Relaxed structures: ReSi on amorphous ZrO2

The learned potential PET-MAD made the oxide and the electrode by melting and quenching. DFT then relaxed the atoms toward forces of 0.1 eV/Å.

A periodic stack of oxide and electrode (O84Re43Si42Zr42), relaxed in r2SCAN:
211
Lattice="10.5 0 0 0 10.5 0 0 0 26.8751" pbc="T T T"
Zr 3.362 2.303 0.048
Zr 0.994 5.794 0.322
Zr 10.052 2.095 0.763
O 8.048 7.404 0.844
Zr 9.429 9.082 0.765
Zr 6.761 0.806 0.991
O 0.499 3.964 1.026
O 0.296 0.15 1.193
O 5.197 2.396 1.188
O 3.363 10.382 1.164
O 0.233 7.492 1.328
O 4.883 7.755 1.31
O 7.94 2.567 1.385
Zr 6.639 4.128 1.813
O 4.747 5.2 1.812
O 7.661 9.626 1.786
O 2.592 2.355 1.974
O 2.071 5.712 2.164
Zr 6.798 7.789 2.326
Zr 1.885 10.266 2.488
O 7.496 5.736 2.702
O 2.556 8.352 2.693
O 10.361 2.29 2.852
Zr 3.793 6.689 2.931
O 5.921 0.685 3
Zr 1.346 3.833 3.042
Zr 4.343 2.134 3.255
O 10.418 5.408 3.434
Zr 0.892 7.266 3.445
O 0.209 9.278 3.481
O 5.939 3.505 3.692
O 5.426 7.259 3.912
O 2.873 0.661 4.02
O 7.956 7.989 4
O 8.505 0.508 4.148
O 3.177 3.701 4.072
Zr 8.688 5.926 4.37
O 2.487 6.576 4.614
Zr 9.568 2.25 4.725
O 8.496 3.937 4.724
Zr 6.571 0.48 4.97
O 0.86 3.186 5.028
Zr 9.376 9.331 5.076
O 10.099 7.349 5.159
O 4.931 1.692 5.287
O 5.117 9.555 5.278
O 7.014 5.871 5.646
Zr 6.372 3.91 5.693
Zr 6.139 7.781 5.792
O 2.13 8.977 5.915
Zr 3.393 10.472 5.905
O 7.547 9.383 6.048
O 10.207 0.636 6.071
O 7.604 2.079 6.127
Zr 2.745 3.475 6.102
O 4.609 4.213 6.372
Zr 2.53 7.146 6.684
O 4.457 7.25 6.665
O 2.601 1.576 6.869
O 1.91 5.115 6.928
Si 10.246 1.102 7.677
Si 7.906 2.31 7.823
Si 6.747 6.711 8.756
Si 4.577 9.966 8.803
Re 1.86 1.41 8.853
Re 1.666 4.543 8.861
Si 8.857 8.45 8.912
Si 9.65 5.42 8.983
Re 6.12 1.201 9.12
Re 7.405 4.325 9.088
Re 9.993 2.967 9.247
Re 8.56 0.414 9.265
Si 3.647 3.218 9.29
Si 0.327 9.946 9.292
Re 0.421 7.426 9.375
Re 2.516 8.972 9.38
Si 2.639 6.544 9.739
Re 6.708 9.036 9.791
Re 4.697 7.68 10.249
Re 5.575 3.066 10.649
Si 5.794 5.559 10.56
Re 3.607 0.953 10.749
Re 1.788 2.787 11.005
Re 10.439 1.028 11.105
Si 8.68 4.507 11.118
Re 8.477 6.834 11.084
Re 0.553 5.208 11.264
Re 8.12 2.252 11.351
Re 3.566 4.98 11.36
Si 8.41 10.106 11.641
Re 6.051 0.536 11.749
Si 3.027 9.118 11.712
Si 0.266 7.651 11.795
Re 6.438 8.47 12.268
Si 10.229 3.102 12.506
Re 4.057 2.773 12.732
Re 6.372 4.8 12.736
Si 1.929 6.153 12.986
Re 4.336 7.179 13.059
Re 1.89 1.032 13.168
Si 6.397 2.329 13.306
Si 8.708 5.829 13.432
Si 10.284 10.356 13.37
Re 4.269 10.229 13.526
Re 8.747 8.399 13.591
Re 1.707 8.591 13.639
Si 6.763 10.215 13.976
Si 2.289 3.441 14.209
Si 6.517 6.868 14.205
Re 8.41 3.119 14.311
Re 0.263 4.7 14.329
Si 4.527 4.801 14.396
Si 0.111 7.169 14.778
Re 0.253 1.96 14.914
Re 4.113 1.945 15.219
Si 3.785 8.278 15.213
Re 8.715 0.313 15.277
Re 2.621 6.102 15.342
Si 2.173 0.039 15.434
Si 6.287 3.177 15.666
Si 8.769 4.775 15.991
Re 7.912 7.016 16.15
Si 6.422 0.821 16.281
Si 5.919 8.188 16.54
Re 9.597 8.858 16.545
Re 1.885 3.576 16.59
Re 1.784 8.492 16.635
Re 0.234 6 16.807
Re 4.42 10.082 16.8
Re 8.358 2.456 16.935
Re 4.508 4.255 16.858
Si 0.51 1.617 17.276
Si 3.583 2.024 17.581
Si 6.093 5.938 17.559
Si 8.683 0.243 17.792
Si 10.225 3.839 17.834
Si 2.423 5.654 17.828
Re 4.084 7.349 17.934
Si 6.518 3.538 18.19
Re 8.384 5.401 18.409
Si 7.877 8.078 18.366
Si 0.505 9.996 18.391
Si 10.124 7.315 18.658
Si 2.902 9.433 18.654
Si 5.456 9.106 18.857
O 6.412 2.998 19.79
O 0.378 7.291 20.203
O 4.525 4.998 20.341
O 5.46 9.998 20.285
O 8.185 4.965 20.454
O 3.38 1.767 20.655
Zr 6.365 6.105 20.657
O 1.709 4.737 20.777
Zr 10.241 5.308 20.83
O 7.974 1.054 20.887
Zr 4.809 3.132 21.094
O 10.151 3.169 21.073
Zr 3.114 6.313 21.05
Zr 0.629 9.22 21.177
Zr 8.084 2.933 21.31
Zr 3.608 10.294 21.425
O 6.953 7.824 21.46
O 2.627 8.505 21.518
O 1.283 0.552 21.571
Zr 7.177 9.896 21.6
Zr 1.615 2.662 21.687
O 9.189 9.241 21.768
O 4.829 6.76 22.026
O 6.399 4.401 22.108
O 3.357 3.651 22.431
O 5.737 2.055 22.664
O 9.925 5.574 22.732
O 5.361 9.716 22.829
O 2.581 6.152 23.073
O 3.195 0.703 23.254
O 8.49 2.906 23.32
O 0.628 8.413 23.284
O 1.148 3.147 23.634
Zr 5.574 7.701 23.615
O 7.666 10.4 23.642
Zr 9.229 8.958 23.841
O 7.621 7.655 24.027
Zr 6.197 3.82 24.081
O 10.199 0.279 24.348
Zr 5.142 0.839 24.323
Zr 2.865 4.37 24.259
Zr 9.827 4.497 24.444
O 3.858 8.447 24.444
O 4.82 5.343 24.524
Zr 2.031 7.538 24.468
O 7.766 4.997 24.563
Zr 1.7 0.55 24.744
Zr 8.542 1.442 24.78
O 4.269 2.812 24.849
O 1.249 5.559 25.072
O 6.636 2.059 25.23
O 3.639 0.586 25.694
O 1.823 9.308 25.671
O 9.583 2.886 25.757
O 5.749 7.392 25.759
O 9.377 8.376 25.787
Zr 7.815 6.64 25.868
O 9.62 5.67 26.167
O 1.465 1.838 26.281
O 5.781 10.217 26.398
O 3.109 4.351 26.498
O 2.863 7.064 26.485
Zr 3.971 9.092 26.609
O 8.622 0.567 26.741
Zr 4.645 5.876 26.718
O 6.565 5.082 26.865

A periodic stack of oxide and electrode (O84Re43Si42Zr42), relaxed in r2SCAN:
211
Lattice="10.5 0 0 0 10.5 0 0 0 27.531" pbc="T T T"
Zr 6.961 0.841 0.044
O 7.964 9.511 0.011
Zr 2.211 2.553 0.358
O 2.978 0.573 0.507
Zr 9.523 2.869 0.492
Zr 7.01 5.396 0.471
O 0.867 3.925 1.108
O 0.205 6.718 1.268
O 0.246 1.513 1.434
O 7.789 2.254 1.412
Zr 9.039 8.335 1.389
O 8.766 4.601 1.506
O 2.996 5.767 1.573
Zr 2.047 7.856 1.837
O 5.87 0.6 1.883
O 5.971 4.556 2.044
O 0.455 9.133 2
O 3.447 2.642 2.138
O 3.562 9.113 2.388
Zr 3.949 0.666 2.484
O 8.006 7.103 2.502
O 8.574 9.961 2.489
Zr 0.21 5.096 2.744
Zr 3.945 4.513 2.929
Zr 10.406 0.358 3.009
Zr 7.541 3.577 3.136
O 6.052 8.79 3.497
O 1.98 0.588 3.588
O 2.329 7.311 3.719
Zr 6.979 0.175 3.766
O 8.82 1.532 3.863
O 6.208 2.374 3.905
O 9.445 4.066 3.917
O 1.909 4.431 3.869
O 4.659 6.189 3.885
O 10.418 6.421 4.311
Zr 4.227 8.286 4.28
O 4.665 0.299 4.414
Zr 7.254 7.379 4.387
O 7.124 5.182 4.689
O 4.231 3.744 4.889
O 8.115 9.165 4.914
O 0.011 10.261 5.197
Zr 2.017 0.285 5.531
Zr 1.559 6.811 5.574
O 2.851 8.923 5.637
O 7.04 0.936 5.729
O 0.741 2.18 5.747
O 5.596 7.448 5.742
Zr 5.277 1.968 5.785
Zr 2.176 3.638 5.827
Zr 9.218 5.109 5.753
Zr 9.185 1.61 5.863
Zr 5.148 5.467 5.851
O 8.45 6.956 6.111
O 3.229 1.781 6.234
O 0.668 4.99 6.346
O 3.173 5.678 6.285
O 8.599 3.347 6.435
Zr 9.329 8.804 6.495
O 0.56 7.974 6.758
O 5.681 3.742 7.046
O 9.015 0.206 7.382
Si 5.511 0.966 8.736
Si 6.1 3.757 8.7
Si 8.666 0.578 8.981
Si 6.102 7.002 9.027
Si 8.394 7.708 9.023
Si 9.599 3.66 9.177
Si 1.907 3.237 9.254
Re 7.811 5.243 9.533
Si 1.589 10.042 9.514
Re 6.806 9.601 9.948
Si 2.707 5.832 10.009
Re 0.011 1.703 10.19
Re 7.474 2.227 10.215
Re 4.432 2.755 10.234
Re 9.727 9.285 10.342
Re 3.953 10.31 10.362
Re 5.107 5.23 10.739
Re 4.71 7.961 10.704
Re 0.587 4.727 10.994
Si 9.842 6.813 10.993
Re 1.675 7.814 11.095
Re 2.292 1.911 11.421
Re 7.386 7.293 11.387
Si 8.167 0.226 11.647
Si 5.727 1.407 11.632
Si 9.412 2.977 11.834
Si 0.989 10.351 11.837
Si 3.043 4.156 11.912
Re 7.511 4.657 11.905
Si 3.407 6.53 12.224
Re 5.878 9.518 12.401
Si 3.47 10.47 12.758
Re 9.733 8.794 12.868
Re 5.421 3.669 13.03
Re 1.028 6.504 13.315
Re 8.991 6.173 13.444
Re 5.509 6.646 13.379
Si 0.741 3.918 13.46
Re 0.072 1.44 13.632
Re 7.898 2.347 13.592
Si 7.493 8.083 13.775
Re 1.681 9.079 13.781
Re 2.846 2.351 13.91
Re 5.394 1.07 14.046
Re 8.098 10.331 14.058
Re 3.153 5.037 14.273
Si 3.374 7.545 14.431
Si 7.291 4.529 14.52
Si 3.259 0.233 15.169
Si 10.378 9.872 15.241
Si 4.856 2.981 15.399
Re 9.493 3.728 15.385
Re 10.391 7.405 15.523
Si 5.659 7.961 15.479
Si 1.247 2.018 15.783
Si 1.065 5.151 15.813
Re 7.801 6.58 15.781
Si 6.76 1.079 15.897
Re 5.392 5.243 15.871
Re 9.129 1.227 16.172
Re 2.242 8.863 16.402
Si 3.313 6.472 16.52
Re 7.824 9.11 16.509
Re 5.037 9.921 16.733
Re 3.101 3.611 16.89
Re 2.409 0.645 17.501
Re 9.452 5.155 17.573
Si 4.552 1.7 17.729
Re 0.079 9.504 17.685
Si 8.474 2.989 17.837
Re 1.285 6.768 17.772
Re 5.457 7.348 17.809
Si 9.225 7.532 17.826
Re 0.463 2.67 17.987
Si 7.126 5.6 18.009
Re 6.931 1.074 18.227
Si 4.91 4.63 18.259
Si 3.695 9.006 18.507
Si 9.288 0.851 18.668
Si 6.895 9.185 18.813
Si 0.989 4.741 18.953
Si 3.45 6.454 18.972
Si 2.691 2.54 19.248
Si 5.949 2.842 19.429
Si 1.01 0.597 19.473
O 3.698 9.394 20.151
O 7.585 8.662 20.326
O 1.075 4.916 20.631
Zr 9.59 8.486 20.804
O 5.579 3.054 21.051
O 8.459 3.46 21.212
Zr 5.599 8.863 21.315
O 1.173 8.203 21.502
O 9.479 10.294 21.541
O 9.089 6.4 21.555
Zr 2.332 6.473 21.591
Zr 2.378 9.959 21.74
Zr 9.938 4.589 21.863
O 4.163 7.352 21.859
Zr 3.775 2.882 22.191
O 2.358 1.449 22.392
O 3.166 4.755 22.428
O 6.7 10.307 22.48
Zr 7.02 3.294 22.594
O 6.484 7.484 22.568
O 4.266 9.964 22.581
O 0.77 5.912 23.004
O 9.29 8.429 23.243
Zr 8.598 10.429 23.331
O 5.269 2.101 23.464
O 5.807 4.626 23.542
Zr 8.164 6.631 23.501
O 8.549 4.515 23.562
O 1.494 9.775 23.635
O 0.544 3.418 23.697
O 7.886 1.943 23.79
Zr 4.883 6.806 23.812
O 2.663 7.004 23.863
Zr 0.73 7.913 24.146
Zr 5.453 0.124 24.184
O 10.137 0.967 24.301
O 3.109 3.048 24.345
Zr 2.074 4.856 24.3
Zr 1.666 1.328 24.381
Zr 9.398 2.853 24.886
O 9.661 6.534 24.864
O 7.221 9.786 24.947
O 6.774 6.798 24.964
O 4.822 8.534 25.057
O 3.376 0.39 25.162
O 4.113 5.415 25.206
Zr 5.079 3.411 25.354
O 5.769 1.559 26.013
O 0.628 8.104 26.085
O 1.082 2.228 26.217
O 1.682 5.524 26.191
O 9.587 4.269 26.413
Zr 6.701 8.283 26.354
O 8.63 1.78 26.553
O 6.516 4.193 26.563
Zr 10.302 6.222 26.71
Zr 3.594 9.643 26.71
O 3.691 3.711 27.066
Zr 3.599 5.907 27.15
O 5.455 9.732 27.225
O 8.312 6.972 27.323
O 5.521 6.722 27.468
O 2.915 7.854 27.456

A periodic stack of oxide and electrode (O84Re43Si42Zr42), relaxed in r2SCAN:
211
Lattice="10.5 0 0 0 10.5 0 0 0 26.4633" pbc="T T T"
O 2.525 2.196 0.17
Zr 7.256 9.499 0.236
O 8.995 3.291 0.337
Zr 3.587 4.091 0.295
Zr 7.147 2.139 0.427
O 5.308 5.304 0.357
O 1.351 8.184 0.564
O 5.028 2.462 0.707
O 0.49 0.767 0.955
O 2.442 5.583 1.038
O 9.28 8.866 0.962
O 5.762 0.198 1.278
O 8.26 0.639 1.269
O 7.704 5.874 1.363
O 3.031 10.387 1.437
Zr 5.674 6.85 1.63
O 0.762 3.326 1.813
O 10.387 5.859 1.817
O 4.272 8.234 1.901
O 6.999 8.367 2.189
Zr 2.1 1.707 2.265
O 7.148 3.159 2.284
Zr 2.066 8.73 2.337
Zr 9.192 3.908 2.434
O 3.377 3.595 2.463
Zr 8.889 7.253 2.505
Zr 9.639 0.089 2.624
Zr 1.758 4.966 2.965
Zr 5.017 9.874 3.044
Zr 5.325 2.613 3.11
O 10.454 8.597 3.194
O 1.297 0.091 3.262
O 2.26 6.938 3.287
O 3.838 1.117 3.415
O 9.557 2.07 3.465
O 5.524 6.213 3.51
O 8.438 5.392 3.632
O 6.264 0.963 3.831
O 0.076 4.322 4.216
O 3.284 9.133 4.192
O 8.652 10.164 4.3
O 1.86 2.328 4.466
O 8.454 7.575 4.641
O 5.971 9.102 4.71
O 5.155 3.343 4.903
O 2.579 5.103 4.967
Zr 6.37 7.134 4.986
Zr 2.324 0.239 5.159
O 0.458 6.9 5.196
Zr 10.47 2.478 5.346
Zr 2.611 7.2 5.291
Zr 9.387 5.703 5.422
Zr 7.069 0.16 5.548
Zr 10.05 8.874 5.47
O 0.309 0.472 5.654
Zr 3.234 3.458 6.008
O 7.285 5.721 6.101
O 1.679 8.885 6.088
O 7.278 2.064 6.216
O 4.582 7.332 6.2
O 3.651 1.277 6.35
Zr 6.429 3.947 6.519
O 9.357 3.939 6.594
O 8.493 9.522 6.66
O 4.582 4.727 6.812
O 1.393 2.788 6.926
Si 4.846 7.854 7.81
Si 4.497 1.486 7.85
Si 9.748 7.107 8.057
Re 1.403 8.272 8.232
Si 8.986 3.807 8.3
Si 8.196 9.963 8.254
Re 7.135 1.891 8.353
Si 1.247 2.305 8.555
Re 5.749 10.065 8.597
Re 4.473 3.831 8.66
Si 0.837 10.473 8.818
Si 3.412 9.363 8.948
Si 2.222 4.837 9.091
Re 9.395 1.373 9.204
Si 5.9 5.904 9.318
Re 3.586 6.799 9.708
Si 7.116 8.28 9.667
Re 8.43 6 9.776
Si 6.996 3.774 9.995
Re 0.153 3.882 10.04
Re 9.57 8.825 9.977
Re 0.736 6.643 10.174
Re 5.23 1.759 10.404
Re 2.729 2.927 10.634
Re 1.751 9.214 10.827
Re 7.412 0.084 10.954
Re 4.809 9.243 10.987
Re 0.762 1.268 11.2
Si 8.916 2.32 11.208
Re 4.891 4.453 11.2
Si 3.253 0.687 11.467
Re 2.326 5.276 11.766
Si 9.138 7.128 11.974
Re 9.25 4.595 12.117
Re 4.613 6.877 12.092
Si 6.694 8.368 12.299
Re 6.959 2.97 12.379
Re 9.97 9.564 12.448
Si 1.075 7.573 12.519
Si 1.065 3.341 12.648
Si 5.777 0.757 12.657
Re 6.887 5.836 12.746
Si 3.199 8.845 12.848
Re 4.164 2.543 13.006
Si 8.022 0.073 13.363
Re 9.72 1.889 13.398
Re 1.723 0.131 13.463
Si 4.727 4.855 13.729
Re 0.182 5.713 13.928
Re 2.961 6.725 13.971
Re 8.191 8.131 14.174
Re 4.313 10.415 14.409
Re 5.401 8.126 14.497
Re 8.467 4.181 14.716
Re 2.285 4.308 14.698
Si 2.668 1.922 14.768
Si 7 2.183 14.804
Re 0.522 8.354 14.922
Si 10.479 0.265 15.106
Si 0.188 3.293 15.138
Si 6.728 5.973 15.133
Re 6.866 10.32 15.445
Re 9.136 6.391 15.854
Si 3.183 8.206 15.915
Re 4.499 5.899 16.088
Si 1.409 6.197 16.076
Re 4.822 1.787 16.178
Re 2.178 10.48 16.234
Si 8.971 9.21 16.343
Re 9.102 1.824 16.415
Si 5.965 3.947 16.555
Re 6.945 7.872 16.828
Re 1.776 2.367 17.015
Si 3.534 3.935 17.018
Re 4.772 9.637 16.991
Si 8.22 4.063 17.218
Si 0.769 8.757 17.34
Si 6.937 1.247 17.463
Si 0.088 0.44 17.858
Si 4.523 7.416 18.021
Si 3.642 1.072 18.117
Si 0.346 6.615 18.088
Si 8.411 6.258 18.28
Si 6.71 9.675 18.507
Si 10.395 2.619 18.643
O 1.137 6.188 19.509
O 6.285 3.306 19.676
O 3.974 1.238 19.767
O 3.65 4.681 19.912
O 2.18 9.17 20.052
Zr 4.148 9.535 20.114
O 6.36 9.503 20.204
O 9.783 8.243 20.356
Zr 7.3 4.763 20.488
Zr 3.02 6.458 20.525
Zr 4.517 3.105 20.565
Zr 0.491 9.877 20.795
O 9.167 4.551 21.103
Zr 10.363 6.3 21.187
O 6.755 6.604 21.177
O 4.405 7.766 21.171
Zr 7.896 8.485 21.17
O 1.169 1.335 21.368
Zr 10.489 2.954 21.685
O 1.035 4.665 22.027
O 1.539 7.221 21.955
O 8.922 10.11 21.968
O 5.935 4.061 22.089
O 3.886 10.305 22.175
O 3.637 2.728 22.413
O 3.689 5.618 22.432
O 9.049 7.128 22.485
O 1.18 9.736 22.684
Zr 5.391 6.667 22.756
O 6.444 1.131 22.946
O 9.055 2.397 22.859
O 6.809 8.614 23.03
Zr 2.362 0.943 23.136
Zr 8.395 0.715 23.617
Zr 5.273 9.909 23.641
Zr 5.46 2.836 23.661
Zr 2.363 4.47 23.65
O 4.194 8.056 23.741
Zr 2.137 8.165 23.715
O 1.327 2.601 23.772
O 6.885 6.035 24.059
O 4.222 1.193 24.401
Zr 8.51 7.508 24.363
O 2.162 6.324 24.63
O 4.024 3.974 24.755
O 0.218 7.933 24.775
O 2.154 10.052 24.936
O 10.066 1.021 25.004
O 8.69 9.449 24.957
O 6.769 3.416 25.193
O 7.066 0.758 25.393
O 9.273 5.933 25.48
O 1.253 4.317 25.595
O 5.19 9.527 25.615
Zr 7.324 5.272 25.917
Zr 0.133 9.703 25.911
O 7.066 7.566 26.031
Zr 0.412 2.527 26.108
Zr 0.776 6.29 26.236
Zr 4.143 0.577 26.402

A periodic stack of oxide and electrode (O84Re43Si42Zr42), relaxed in r2SCAN:
211
Lattice="10.5 0 0 0 10.5 0 0 0 27.3678" pbc="T T T"
Zr 7.699 5.202 0.099
Zr 6.742 1.714 0.182
O 8.593 3.02 0.174
O 8.165 10.48 0.206
Zr 4.111 6.369 0.29
Zr 4.01 9.851 0.385
O 2.283 5.845 0.714
O 10.403 1.316 1.004
O 8.288 7.187 1.188
O 0.294 3.87 1.278
O 0.017 9.074 1.326
O 2.654 0.422 1.507
O 5.134 1.02 1.522
O 3.551 8.159 1.46
O 3.004 3.542 1.845
O 5.918 8.968 1.785
O 5.254 6.099 2.038
O 0.296 6.579 1.97
O 7.901 4.566 2.07
O 7.475 1.729 2.2
Zr 9.201 2.838 2.223
Zr 0.853 0.128 2.445
Zr 1.597 4.886 2.456
Zr 3.717 2.004 2.748
Zr 9.346 7.696 2.913
Zr 6.628 0.032 3.023
Zr 4.657 7.793 3.18
O 8.4 9.531 3.151
Zr 6.467 5.028 3.399
O 10.046 1.349 3.547
O 2.824 6.456 3.53
O 2.111 1.311 3.846
O 5.08 3.559 3.824
O 10.234 3.89 3.793
O 0.406 9.196 3.979
O 7.911 6.517 4.059
O 4.995 0.936 4.223
O 2.289 3.964 4.401
O 5.924 8.955 4.418
O 10.452 6.6 4.55
O 3.33 8.932 4.508
O 5.34 6.328 4.748
Zr 1.689 7.666 4.652
O 7.582 3.893 4.751
O 7.468 0.88 4.865
Zr 0.804 2.463 4.972
Zr 9.211 10.416 5.045
Zr 3.711 5.009 5.325
Zr 9.226 5.104 5.303
Zr 6.143 2.441 5.451
O 8.633 8.678 5.799
Zr 4.651 10.017 5.775
Zr 7.099 7.518 5.896
O 10.413 1.085 6.076
O 2.499 6.664 6.167
O 4.88 3.783 6.404
O 0.194 4.087 6.412
O 8.179 5.992 6.743
O 5.214 1.136 6.811
O 5.829 8.824 6.932
Si 1.233 3.998 7.755
Si 3.026 6.389 7.754
Si 7.616 2.614 7.881
Re 3.881 4.152 8.153
Si 10.16 7.257 8.527
Si 5.833 8.105 8.511
Re 2.411 2.076 8.562
Re 7.853 6.617 8.848
Si 3.237 10.33 8.755
Si 7.817 0.562 8.924
Re 5.156 1.606 8.934
Si 0.247 1.009 9.003
Si 6.423 4.43 8.976
Re 3.624 7.986 9.386
Re 1.412 5.675 9.469
Re 9.618 9.452 9.664
Si 9.62 4.746 9.765
Si 1.279 8.297 9.94
Si 3.977 5.755 10.025
Re 5.412 10.032 10.233
Re 8.125 2.809 10.324
Si 7.487 8.42 10.403
Si 2.654 3.844 10.557
Re 0.567 2.746 10.799
Re 3.186 1.347 10.903
Re 5.064 3.761 10.938
Re 9.749 6.923 11.049
Re 7.394 5.393 11.129
Si 0.663 0.203 11.314
Re 7.57 0.325 11.342
Si 4.801 7.74 11.521
Re 2.853 9.439 11.525
Si 5.335 1.436 11.991
Si 9.423 1.711 12.304
Re 9.341 4.313 12.345
Si 1.17 7.781 12.327
Re 1.307 5.312 12.442
Re 9.372 9.213 12.489
Re 6.989 3.013 12.656
Si 3.664 5.223 12.683
Re 6.734 8.496 12.777
Re 2.922 2.906 12.991
Re 5.91 5.828 13.125
Re 8.584 6.718 13.287
Si 3.499 0.188 13.48
Re 3.941 8.181 13.777
Re 7.443 0.62 13.882
Si 0.753 3.353 13.937
Re 1.419 9.419 14.14
Si 1.736 6.731 14.414
Re 5.098 1.635 14.476
Si 7.652 4.65 14.451
Si 9.687 0.052 14.59
Re 9.089 2.587 14.564
Si 4.788 4.09 14.614
Re 10.051 5.362 14.949
Re 5.737 9.482 14.879
Re 2.36 1.668 15.111
Si 7.509 7.82 15.218
Re 10.011 7.982 15.335
Si 2.651 3.948 16.032
Si 3.733 7.309 16.015
Re 3.491 9.924 16.084
Si 6.909 1.798 16.197
Re 0.482 3.124 16.528
Re 0.546 0.067 16.562
Si 6.642 5.664 16.621
Re 8.018 9.933 16.558
Re 8.279 3.935 16.776
Re 1.499 6.108 16.78
Si 1.722 8.473 16.803
Si 9.123 1.607 17.041
Re 4.45 2.007 17.027
Re 4.371 5.133 17.089
Re 5.927 7.971 17.158
Re 8.723 6.96 17.344
Si 5.65 10.42 17.41
Si 2.102 1.643 17.647
Si 10.13 5.028 17.828
Si 6.144 3.577 17.874
Si 9.943 8.925 17.908
Si 3.551 3.457 18.827
Si 7.587 8.666 18.833
Si 2.714 5.757 18.936
Si 4.888 6.778 18.895
O 5.486 6.711 20.438
O 0.58 9.727 20.801
O 7.239 1.872 20.879
O 7.831 5.44 20.945
O 1.097 2.807 21.046
O 3.076 0.943 21.156
O 0.35 6.391 21.199
Zr 7.611 10.445 21.285
O 3.055 8.017 21.446
O 5.853 9.512 21.405
Zr 6.989 3.698 21.542
O 4.976 4.087 21.562
Zr 7.284 7.139 21.611
Zr 0.945 0.93 21.82
Zr 0.396 4.535 21.842
Zr 3.969 6.18 21.787
Zr 0.973 8.175 21.869
Zr 3.426 2.781 22.084
O 8.61 8.735 22.056
Zr 3.975 9.862 22.074
O 9.468 0.959 22.29
O 2.511 4.736 22.319
O 9.048 3.834 22.64
O 5.74 6.532 22.928
O 2.079 9.778 23.124
O 7.231 0.141 23.399
O 4.406 1.078 23.37
O 1.832 2.05 23.38
O 6.749 3.128 23.48
O 8.31 6.745 23.56
O 0.521 5.111 23.815
O 3.32 6.816 23.789
O 0.291 8.224 23.822
Zr 8.497 1.847 23.899
O 4.607 8.99 23.95
O 3.853 3.525 24.11
Zr 8.829 8.825 24.132
Zr 9.06 5.112 24.45
Zr 2.431 5.102 24.601
Zr 5.63 0.16 24.796
Zr 5.395 7.197 24.861
Zr 2.373 8.558 24.889
O 9.367 0.132 24.955
O 9.552 3.094 25.089
Zr 2.759 1.794 25.166
Zr 5.645 3.595 25.24
O 6.909 8.648 25.152
O 7.25 4.946 25.402
O 7.064 1.719 25.502
O 4.423 5.403 25.747
O 1.655 6.657 25.737
O 3.314 10.357 25.784
O 4.689 1.947 26.031
O 1.933 3.615 25.966
O 0.991 1.243 26.114
O 4.022 7.978 26.31
O 9.241 8.314 26.316
O 9.615 5.527 26.524
O 1.253 8.962 26.544
Zr 0.15 2.979 26.807
O 5.807 10.179 26.82
O 6.28 6.8 26.923
Zr 10.144 10.276 26.852
Zr 0.405 7.144 27.313
Zr 7.335 8.62 27.326
O 6.128 3.728 27.362
